Relaxed structures from a DFT study of gaseous P(CF3)3; name: tris(trifluoromethyl)phosphine

They can include metastable forms and fragments. An ion may have rearranged or come apart. Learned potentials proposed many of the starting structures.

The neutral form of P(CF3)3 (3 C, 9 F and 1 P atoms, singlet), relaxed in ωB97X-D3(BJ):
13
pbc="F F F"
P 0.363 0.451 0.788
F -1.932 1.61 0.178
C -1.514 0.387 0.552
F -1.963 -0.499 -0.343
F -2.078 0.095 1.737
F 0.015 -2.093 1.412
C 0.744 -1.385 0.53
F 2.045 -1.589 0.803
F 0.505 -1.869 -0.693
F 0.767 2.427 -0.919
C 0.84 1.085 -0.931
F 2.118 0.736 -1.169
F 0.091 0.644 -1.947

The cation of P(CF3)3 (3 C, 9 F and 1 P atoms, charge +1, doublet), relaxed in ωB97X-D3(BJ):
13
pbc="F F F"
P 0.303 0.183 0.58
F -1.808 1.768 0.632
C -1.591 0.471 0.744
F -2.165 -0.194 -0.247
F -1.991 0.015 1.912
F -0.114 -2.387 1.044
C 0.666 -1.677 0.251
F 1.939 -1.906 0.498
F 0.381 -1.901 -1.022
F 1.048 2.503 -0.476
C 0.993 1.246 -0.865
F 2.189 0.782 -1.173
F 0.15 1.099 -1.877

The anion of P(CF3)3 (3 C, 9 F and 1 P atoms, charge -1, doublet), relaxed in ωB97X-D3(BJ):
13
pbc="F F F"
P 0.533 0.282 0.507
F -1.885 1.336 -0.086
C -1.295 0.119 0.073
F -1.597 -0.574 -1.062
F -1.993 -0.503 1.063
F 0.105 -1.968 2.273
C 0.599 -1.669 1.03
F 1.923 -2.003 1.094
F 0.035 -2.579 0.188
F 0.414 2.904 -0.693
C 0.79 1.618 -0.983
F 2.137 1.693 -1.204
F 0.235 1.345 -2.198
